Relaxed structures from a DFT study of SiH3(NMe2) adsorbed on α-cristobalite SiO2(101) with 4.9 Si-CH3 per nm²

They can include metastable forms and reference structures, such as a clean host or a free molecule. Learned potentials proposed many of the starting structures, and made any amorphous part.

A slab (C10H41NO56Si33), relaxed in r2SCAN+rVV10 with the first 40 atoms held:
141
Lattice="12.8567 0 0 -2.0524 12.6918 0 0 0 30" pbc="T T F"
H 7.08 2.814 5
H 3.353 5.987 5
H -0.375 9.16 5
H 8.755 12.333 5
H 1.73 0.184 5.474
H 10.859 3.357 5.474
H 7.132 6.53 5.474
H 3.405 9.703 5.474
O 5.86 1.102 6.332
O 2.133 4.275 6.332
O 11.262 7.448 6.332
O 7.535 10.621 6.332
Si 6.589 2.542 6.355
Si 2.862 5.715 6.355
Si -0.866 8.888 6.355
Si 8.264 12.061 6.355
Si 2.254 0.294 6.843
O 9.267 0.518 6.773
Si 11.383 3.467 6.843
O 5.539 3.691 6.773
Si 7.656 6.64 6.843
O 1.812 6.864 6.773
Si 3.929 9.813 6.843
O 10.941 10.037 6.773
O 0 2.816 6.898
O 9.129 5.989 6.898
O 5.402 9.162 6.898
O 1.675 12.335 6.898
Si 5.232 0.017 7.345
O 2.383 1.84 7.29
Si 1.505 3.19 7.345
O 11.512 5.013 7.29
Si 10.634 6.363 7.345
O 7.785 8.186 7.29
Si 6.907 9.536 7.345
O 4.058 11.358 7.29
O 7.806 2.577 7.414
O 4.078 5.75 7.414
O 0.351 8.923 7.414
O 9.48 12.096 7.414
Si 9.103 1.72 7.842
Si 5.376 4.892 7.842
Si 1.648 8.066 7.841
Si 10.778 11.239 7.841
O 10.409 2.671 7.865
O 6.68 5.846 7.865
O 2.953 9.018 7.865
O -0.774 12.191 7.865
O 5.276 0.63 8.843
O 1.544 3.801 8.844
O 10.679 6.999 8.833
O 6.953 10.145 8.843
O 8.887 1.13 9.326
O 5.169 4.29 9.322
O 1.434 7.467 9.321
O 10.564 10.644 9.322
Si 4.738 0.364 10.34
Si 1.011 3.533 10.343
O 9.391 5.271 10.294
Si 10.134 6.704 10.323
Si 6.411 9.882 10.338
O 0.262 2.104 10.378
O 5.64 8.466 10.375
O 1.933 11.63 10.37
O 5.391 11.065 10.742
O 10.993 0.597 10.83
Si 9.533 1.286 10.797
O 3.707 1.534 10.756
O 7.279 3.77 10.842
Si 5.815 4.448 10.793
O -0.024 4.696 10.765
O 3.538 6.932 10.831
Si 2.076 7.617 10.793
O 9.093 7.854 10.773
O -0.182 10.114 10.826
Si -1.648 10.789 10.794
O 9.691 2.835 11.236
O 5.962 6.003 11.216
O 2.235 9.169 11.226
O -1.503 12.339 11.24
Si 8.777 4.18 11.33
O 5.948 0.399 11.418
Si 12.483 0.98 11.358
O 2.226 3.573 11.414
O 11.34 6.727 11.405
Si 5.027 7.326 11.352
O 7.62 9.906 11.415
Si 1.308 10.499 11.351
O 8.56 0.537 11.848
Si 3.544 2.726 11.849
O 4.843 3.698 11.843
O 1.099 6.872 11.838
O 10.239 10.027 11.833
Si 5.216 12.243 11.846
Si -0.195 5.892 11.852
Si 8.938 9.058 11.855
C 8.748 4.845 13.046
C 12.388 1.552 13.111
C 4.953 7.871 13.114
C 1.23 11.065 13.106
H 11.56 2.255 13.221
H 7.861 5.47 13.175
H 0.423 11.791 13.222
H 9.62 5.464 13.26
H 4.095 8.53 13.261
H 0.439 2.054 13.446
H 5.847 8.41 13.428
H 2.155 11.537 13.439
C 5.036 11.559 13.546
C 3.369 2.068 13.56
C -0.369 5.258 13.572
C 8.767 8.451 13.585
H 4.279 10.775 13.582
H 2.526 1.384 13.653
H 11.672 4.542 13.671
H 7.966 7.722 13.7
H 12.199 0.705 13.775
H 4.273 1.521 13.835
H 6.915 2.233 13.838
H 8.706 4.046 13.791
H 4.827 7.007 13.769
H 1.02 10.22 13.765
H 0.555 4.762 13.876
H 9.698 7.978 13.905
H 5.984 11.125 13.873
H 3.234 2.879 14.279
H -0.552 6.08 14.267
H 8.57 9.287 14.26
H 4.758 12.336 14.26
H 9.058 1.249 14.4
C 6.767 2.504 14.892
H 6.194 3.434 14.913
H 6.153 1.718 15.359
C 8.912 1.519 15.453
N 8.044 2.677 15.555
H 9.889 1.739 15.886
H 8.502 0.637 15.968
H 7.528 5.069 16.394
Si 8.245 3.836 16.803
H 9.7 4.088 16.956
H 7.717 3.435 18.142

A slab (C10H41NO56Si33), relaxed in r2SCAN+rVV10 with the first 40 atoms held:
141
Lattice="12.8567 0 0 -2.0524 12.6918 0 0 0 30" pbc="T T F"
H 7.08 2.814 5
H 3.353 5.987 5
H -0.375 9.16 5
H 8.755 12.333 5
H 1.73 0.184 5.474
H 10.859 3.357 5.474
H 7.132 6.53 5.474
H 3.405 9.703 5.474
O 5.86 1.102 6.332
O 2.133 4.275 6.332
O 11.262 7.448 6.332
O 7.535 10.621 6.332
Si 6.589 2.542 6.355
Si 2.862 5.715 6.355
Si -0.866 8.888 6.355
Si 8.264 12.061 6.355
Si 2.254 0.294 6.843
O 9.267 0.518 6.773
Si 11.383 3.467 6.843
O 5.539 3.691 6.773
Si 7.656 6.64 6.843
O 1.812 6.864 6.773
Si 3.929 9.813 6.843
O 10.941 10.037 6.773
O 0 2.816 6.898
O 9.129 5.989 6.898
O 5.402 9.162 6.898
O 1.675 12.335 6.898
Si 5.232 0.017 7.345
O 2.383 1.84 7.29
Si 1.505 3.19 7.345
O 11.512 5.013 7.29
Si 10.634 6.363 7.345
O 7.785 8.186 7.29
Si 6.907 9.536 7.345
O 4.058 11.358 7.29
O 7.806 2.577 7.414
O 4.078 5.75 7.414
O 0.351 8.923 7.414
O 9.48 12.096 7.414
Si 9.104 1.719 7.842
Si 5.375 4.893 7.841
Si 1.649 8.066 7.841
Si 10.777 11.24 7.842
O 10.407 2.674 7.865
O 6.68 5.845 7.865
O 2.954 9.018 7.865
O -0.773 12.19 7.865
O 5.273 0.634 8.841
O 1.546 3.817 8.837
O 10.678 6.973 8.843
O 6.951 10.148 8.843
O 8.902 1.116 9.323
O 5.161 4.293 9.321
O 1.436 7.468 9.321
O 10.56 10.651 9.326
Si 4.736 0.356 10.337
O 0.259 2.095 10.318
Si 1.005 3.527 10.329
Si 10.139 6.707 10.339
Si 6.414 9.877 10.34
O 9.374 5.287 10.373
O 5.662 8.45 10.366
O 1.937 11.617 10.352
O 9.114 7.883 10.749
Si 9.541 1.272 10.797
O 3.698 1.513 10.767
O 7.269 3.757 10.826
Si 5.806 4.439 10.792
O -0.032 4.681 10.775
O 3.547 6.937 10.828
Si 2.082 7.614 10.793
O -0.187 10.114 10.823
Si -1.648 10.8 10.796
O 5.381 11.045 10.758
O 11.004 0.593 10.854
O 9.692 2.826 11.22
O 5.961 5.99 11.23
O 2.228 9.164 11.234
O -1.493 12.347 11.247
Si 12.501 0.998 11.348
Si 1.306 10.498 11.342
O 5.945 0.389 11.413
O 2.214 3.553 11.407
Si 8.757 4.15 11.351
O 11.35 6.734 11.413
Si 5.037 7.323 11.351
O 7.622 9.908 11.419
O 8.559 0.527 11.839
O 4.832 3.688 11.836
O 1.112 6.856 11.834
O 10.24 10.044 11.845
Si 5.214 12.239 11.848
Si 3.534 2.713 11.851
Si -0.19 5.887 11.855
Si 8.944 9.065 11.851
C 12.479 1.658 13.07
C 8.678 4.698 13.112
C 4.962 7.894 13.103
C 1.218 11.091 13.086
H 11.565 2.237 13.224
H 4.166 8.633 13.216
H 0.412 11.822 13.173
H 0.467 2.323 13.259
H 7.824 5.364 13.255
H 9.574 5.231 13.43
H 5.893 8.353 13.439
H 2.138 11.57 13.422
C 3.358 2.085 13.573
C -0.364 5.277 13.584
H 8.021 7.607 13.609
C 8.783 8.384 13.555
C 5.041 11.585 13.56
H 2.528 1.385 13.677
H 11.7 4.538 13.69
H 4.18 10.926 13.668
H 8.409 11.781 13.731
H 12.498 0.865 13.82
H 8.542 3.835 13.767
H 4.737 7.054 13.765
H 0.995 10.261 13.761
H 5.929 11.005 13.823
H 4.274 1.572 13.875
H 0.571 4.816 13.909
H 9.734 7.942 13.861
H 3.194 2.913 14.266
H -0.577 6.11 14.258
H 8.524 9.161 14.276
H 10.753 10.893 14.251
H 4.943 12.398 14.282
Si 8.342 12.024 15.192
C 10.969 11.181 15.282
H -0.91 11.677 15.297
H 9.737 0.628 15.501
H 7.49 10.949 15.792
N 9.95 12.081 15.785
H 11.057 10.262 15.883
H 0.398 0.419 17.115
C 10.238 12.591 17.11
H 11.524 0.613 17.418
H 10.286 11.795 17.867

A slab (C10H41NO56Si33), relaxed in r2SCAN+rVV10 with the first 40 atoms held:
141
Lattice="12.8567 0 0 -2.0524 12.6918 0 0 0 30" pbc="T T F"
H 7.08 2.814 5
H 3.353 5.987 5
H -0.375 9.16 5
H 8.755 12.333 5
H 1.73 0.184 5.474
H 10.859 3.357 5.474
H 7.132 6.53 5.474
H 3.405 9.703 5.474
O 5.86 1.102 6.332
O 2.133 4.275 6.332
O 11.262 7.448 6.332
O 7.535 10.621 6.332
Si 6.589 2.542 6.355
Si 2.862 5.715 6.355
Si -0.866 8.888 6.355
Si 8.264 12.061 6.355
Si 2.254 0.294 6.843
O 9.267 0.518 6.773
Si 11.383 3.467 6.843
O 5.539 3.691 6.773
Si 7.656 6.64 6.843
O 1.812 6.864 6.773
Si 3.929 9.813 6.843
O 10.941 10.037 6.773
O 0 2.816 6.898
O 9.129 5.989 6.898
O 5.402 9.162 6.898
O 1.675 12.335 6.898
Si 5.232 0.017 7.345
O 2.383 1.84 7.29
Si 1.505 3.19 7.345
O 11.512 5.013 7.29
Si 10.634 6.363 7.345
O 7.785 8.186 7.29
Si 6.907 9.536 7.345
O 4.058 11.358 7.29
O 7.806 2.577 7.414
O 4.078 5.75 7.414
O 0.351 8.923 7.414
O 9.48 12.096 7.414
Si 9.103 1.72 7.842
Si 5.376 4.892 7.842
Si 1.648 8.066 7.841
Si 10.778 11.239 7.841
O 10.409 2.671 7.865
O 6.68 5.846 7.865
O 2.954 9.018 7.865
O -0.774 12.191 7.865
O 5.275 0.63 8.843
O 1.545 3.801 8.844
O 10.679 6.998 8.834
O 6.955 10.144 8.843
O 8.888 1.13 9.327
O 5.169 4.289 9.322
O 1.434 7.467 9.321
O 10.564 10.643 9.322
Si 4.737 0.363 10.34
Si 1.012 3.532 10.343
O 9.391 5.271 10.298
Si 10.135 6.704 10.324
Si 6.412 9.882 10.338
O 0.261 2.104 10.374
O 5.639 8.466 10.375
O 1.932 11.629 10.37
O 5.391 11.066 10.739
O 10.993 0.597 10.834
Si 9.534 1.285 10.798
O 3.707 1.532 10.76
O 7.279 3.769 10.841
Si 5.816 4.448 10.792
O -0.023 4.695 10.766
O 3.538 6.932 10.831
Si 2.077 7.617 10.794
O 9.095 7.856 10.773
O -0.182 10.113 10.827
Si -1.648 10.789 10.794
O 9.691 2.834 11.237
O 5.964 6.003 11.213
O 2.235 9.169 11.228
O -1.502 12.338 11.238
Si 8.776 4.179 11.332
O 5.947 0.397 11.418
Si 12.485 0.98 11.357
O 2.225 3.569 11.416
O 11.341 6.727 11.405
Si 5.028 7.325 11.352
O 7.62 9.906 11.416
Si 1.307 10.499 11.352
O 8.559 0.537 11.848
O 4.843 3.701 11.842
O 1.1 6.871 11.839
O 10.238 10.029 11.834
Si 5.216 12.242 11.844
Si 3.545 2.726 11.851
Si -0.195 5.891 11.852
Si 8.938 9.059 11.856
C 12.398 1.553 13.11
C 8.746 4.838 13.05
C 4.955 7.866 13.115
C 1.23 11.067 13.105
H 11.573 2.26 13.223
H 7.85 5.448 13.189
H 0.42 11.79 13.221
H 9.61 5.469 13.263
H 4.096 8.523 13.266
H 0.453 2.05 13.441
H 5.849 8.405 13.43
H 2.153 11.544 13.437
C 5.036 11.551 13.541
C 3.379 2.077 13.567
C -0.371 5.258 13.572
C 8.768 8.448 13.584
H 4.277 10.769 13.574
H 2.548 1.38 13.668
H 11.666 4.547 13.672
H 7.971 7.715 13.696
H 12.207 0.707 13.775
H 4.293 1.548 13.846
H 8.721 4.035 13.791
H 4.831 6.999 13.768
H 1.024 10.223 13.767
H 6.948 2.205 13.873
H 0.551 4.758 13.877
H 9.701 7.979 13.905
H 5.982 11.112 13.865
H 3.232 2.892 14.279
H -0.55 6.081 14.268
H 8.566 9.282 14.261
H 4.761 12.323 14.261
H 9.096 1.189 14.374
C 6.832 2.467 14.933
H 6.269 3.402 14.98
C 8.982 1.456 15.431
H 6.225 1.682 15.41
N 8.129 2.623 15.56
H 9.973 1.666 15.838
H 8.577 0.577 15.954
H 7.651 5.011 16.432
Si 8.379 3.773 16.808
H 9.839 4.02 16.91
H 7.899 3.365 18.163

A slab (C10H41NO56Si33), relaxed in r2SCAN+rVV10 with the first 40 atoms held:
141
Lattice="12.8567 0 0 -2.0524 12.6918 0 0 0 30" pbc="T T F"
H 7.08 2.814 5
H 3.353 5.987 5
H -0.375 9.16 5
H 8.755 12.333 5
H 1.73 0.184 5.474
H 10.859 3.357 5.474
H 7.132 6.53 5.474
H 3.405 9.703 5.474
O 5.86 1.102 6.332
O 2.133 4.275 6.332
O 11.262 7.448 6.332
O 7.535 10.621 6.332
Si 6.589 2.542 6.355
Si 2.862 5.715 6.355
Si -0.866 8.888 6.355
Si 8.264 12.061 6.355
Si 2.254 0.294 6.843
O 9.267 0.518 6.773
Si 11.383 3.467 6.843
O 5.539 3.691 6.773
Si 7.656 6.64 6.843
O 1.812 6.864 6.773
Si 3.929 9.813 6.843
O 10.941 10.037 6.773
O 0 2.816 6.898
O 9.129 5.989 6.898
O 5.402 9.162 6.898
O 1.675 12.335 6.898
Si 5.232 0.017 7.345
O 2.383 1.84 7.29
Si 1.505 3.19 7.345
O 11.512 5.013 7.29
Si 10.634 6.363 7.345
O 7.785 8.186 7.29
Si 6.907 9.536 7.345
O 4.058 11.358 7.29
O 7.806 2.577 7.414
O 4.078 5.75 7.414
O 0.351 8.923 7.414
O 9.48 12.096 7.414
Si 9.104 1.719 7.843
Si 5.375 4.893 7.841
Si 1.648 8.066 7.841
Si 10.778 11.24 7.842
O 10.407 2.674 7.865
O 6.681 5.845 7.865
O 2.954 9.018 7.865
O -0.773 12.191 7.864
O 5.272 0.63 8.843
O 1.545 3.822 8.836
O 10.677 6.972 8.843
O 6.95 10.146 8.844
O 8.902 1.116 9.323
O 5.159 4.293 9.32
O 1.433 7.468 9.321
O 10.567 10.652 9.327
Si 4.733 0.355 10.338
O 0.257 2.095 10.305
Si 1.002 3.528 10.326
Si 10.134 6.703 10.337
Si 6.405 9.875 10.338
O 9.37 5.282 10.37
O 5.65 8.45 10.36
O 1.928 11.619 10.359
O 9.103 7.877 10.744
Si 9.539 1.27 10.799
O 3.698 1.517 10.764
O 7.263 3.756 10.829
Si 5.801 4.44 10.792
O -0.037 4.679 10.778
O 3.539 6.935 10.83
Si 2.076 7.615 10.793
O -0.193 10.114 10.847
Si -1.653 10.801 10.803
O 5.374 11.045 10.754
O 11.004 0.595 10.861
O 9.684 2.824 11.227
O 5.958 5.992 11.227
O 2.224 9.165 11.235
Si 12.503 1.004 11.344
Si 5.03 7.322 11.348
O -1.497 12.349 11.25
O 5.944 0.389 11.414
O 2.209 3.551 11.406
Si 8.752 4.149 11.351
O 11.342 6.731 11.414
O 7.608 9.901 11.424
Si 1.303 10.501 11.355
O 8.561 0.518 11.841
O 4.825 3.692 11.837
O 1.104 6.857 11.833
Si 8.934 9.057 11.846
O 10.218 10.047 11.836
Si 5.211 12.236 11.847
Si 3.53 2.714 11.851
Si -0.196 5.887 11.856
C 12.487 1.685 13.057
C 8.673 4.701 13.111
C 4.958 7.894 13.101
C 1.243 11.09 13.102
H 0.492 2.327 13.243
H 11.59 2.295 13.188
H 4.151 8.619 13.218
H 0.403 11.775 13.228
H 7.814 5.36 13.254
H 9.566 5.24 13.428
H 5.884 8.367 13.43
H 2.149 11.619 13.4
C 8.765 8.373 13.548
C 3.357 2.083 13.572
C -0.369 5.285 13.588
H 8.011 7.587 13.59
C 5.043 11.579 13.559
H 2.54 1.368 13.675
H 11.689 4.554 13.702
H 4.201 10.896 13.659
H 12.478 0.899 13.817
H 8.543 3.837 13.768
H 4.751 7.051 13.764
H 1.094 10.251 13.785
H 5.949 11.032 13.828
H 4.281 1.585 13.876
H 0.563 4.818 13.913
H 9.717 7.942 13.867
H 8.747 11.469 13.88
H 3.178 2.907 14.265
H -0.573 6.125 14.257
H 8.489 9.143 14.271
H 4.915 12.391 14.278
H 10.149 0.312 14.446
H 11.129 10.463 14.396
C 8.496 12.039 14.778
H 7.689 11.515 15.313
N 9.673 12.24 15.601
Si 10.862 11.007 15.748
H 11.205 1.463 16.271
H -0.779 11.626 16.335
H 10.477 9.859 16.628
C 11.505 0.491 16.68
H 12.422 0.637 17.253
H 10.717 0.164 17.374

A slab (C8H32O56Si32), relaxed in r2SCAN+rVV10 with the first 40 atoms held:
128
Lattice="12.8567 0 0 -2.0524 12.6918 0 0 0 26" pbc="T T F"
H 7.08 2.814 5
H 3.353 5.987 5
H -0.375 9.16 5
H 8.755 12.333 5
H 1.73 0.184 5.474
H 10.859 3.357 5.474
H 7.132 6.53 5.474
H 3.405 9.703 5.474
O 5.86 1.102 6.332
O 2.133 4.275 6.332
O 11.262 7.448 6.332
O 7.535 10.621 6.332
Si 6.589 2.542 6.355
Si 2.862 5.715 6.355
Si -0.866 8.888 6.355
Si 8.264 12.061 6.355
Si 2.254 0.294 6.843
O 9.267 0.518 6.773
Si 11.383 3.467 6.843
O 5.539 3.691 6.773
Si 7.656 6.64 6.843
O 1.812 6.864 6.773
Si 3.929 9.813 6.843
O 10.941 10.037 6.773
O 0 2.816 6.898
O 9.129 5.989 6.898
O 5.402 9.162 6.898
O 1.675 12.335 6.898
Si 5.232 0.017 7.345
O 2.383 1.84 7.29
Si 1.505 3.19 7.345
O 11.512 5.013 7.29
Si 10.634 6.363 7.345
O 7.785 8.186 7.29
Si 6.907 9.536 7.345
O 4.058 11.358 7.29
O 7.806 2.577 7.414
O 4.078 5.75 7.414
O 0.351 8.923 7.414
O 9.48 12.096 7.414
Si 9.103 1.72 7.841
Si 5.375 4.893 7.841
Si 1.648 8.066 7.84
Si 10.778 11.239 7.841
O 10.408 2.672 7.865
O 6.681 5.846 7.865
O 2.954 9.018 7.865
O -0.774 12.191 7.865
O 5.277 0.632 8.841
O 1.548 3.808 8.841
O 10.678 6.978 8.842
O 6.95 10.154 8.841
O 8.891 1.119 9.32
O 5.164 4.295 9.322
O 1.436 7.466 9.32
O 10.567 10.641 9.323
Si 4.747 0.358 10.34
Si 1.019 3.53 10.34
Si 10.149 6.704 10.341
Si 6.422 9.876 10.34
O 0.274 2.1 10.359
O 9.398 5.277 10.366
O 5.676 8.446 10.359
O 1.944 11.623 10.364
O 11.011 0.589 10.813
Si 9.546 1.267 10.787
O 3.713 1.52 10.768
O 7.281 3.762 10.818
Si 5.818 4.442 10.791
O -0.018 4.688 10.775
O 3.556 6.935 10.813
Si 2.092 7.614 10.787
O 9.115 7.866 10.768
O -0.173 10.108 10.819
Si -1.637 10.788 10.791
O 5.384 11.034 10.774
O 9.698 2.818 11.223
O 5.971 5.992 11.231
O 2.243 9.165 11.224
O -1.484 12.338 11.232
Si 12.498 0.977 11.343
Si 8.77 4.148 11.347
Si 5.043 7.323 11.343
Si 1.316 10.495 11.346
O 5.962 0.391 11.411
O 2.234 3.564 11.411
O 11.364 6.737 11.412
O 7.636 9.91 11.411
O 8.581 0.513 11.837
O 4.851 3.69 11.84
O 1.126 6.86 11.837
O 10.253 10.034 11.84
Si 3.551 2.719 11.854
Si -0.176 5.892 11.856
Si 8.953 9.064 11.854
Si 5.226 12.237 11.855
C 12.408 1.558 13.092
C 8.691 4.713 13.102
C 4.953 7.903 13.092
C 1.239 11.066 13.099
H 11.615 2.302 13.188
H 7.839 5.381 13.236
H 4.158 8.645 13.189
H 0.381 11.728 13.233
H 0.481 2.013 13.435
H 9.588 5.25 13.412
H 5.881 8.362 13.434
H 2.132 11.615 13.402
C 3.379 2.082 13.573
C -0.344 5.268 13.58
C 8.78 8.425 13.572
C 5.055 11.613 13.579
H 2.592 1.334 13.661
H 11.693 4.559 13.691
H 7.991 7.679 13.659
H 4.233 10.906 13.688
H 12.168 0.725 13.756
H 8.555 3.859 13.77
H 4.717 7.069 13.756
H 1.115 10.216 13.773
H 4.317 1.621 13.888
H 0.578 4.765 13.879
H 9.717 7.961 13.886
H 5.975 11.107 13.879
H 3.158 2.896 14.267
H -0.511 6.097 14.272
H 8.56 9.239 14.268
H 4.889 12.441 14.272
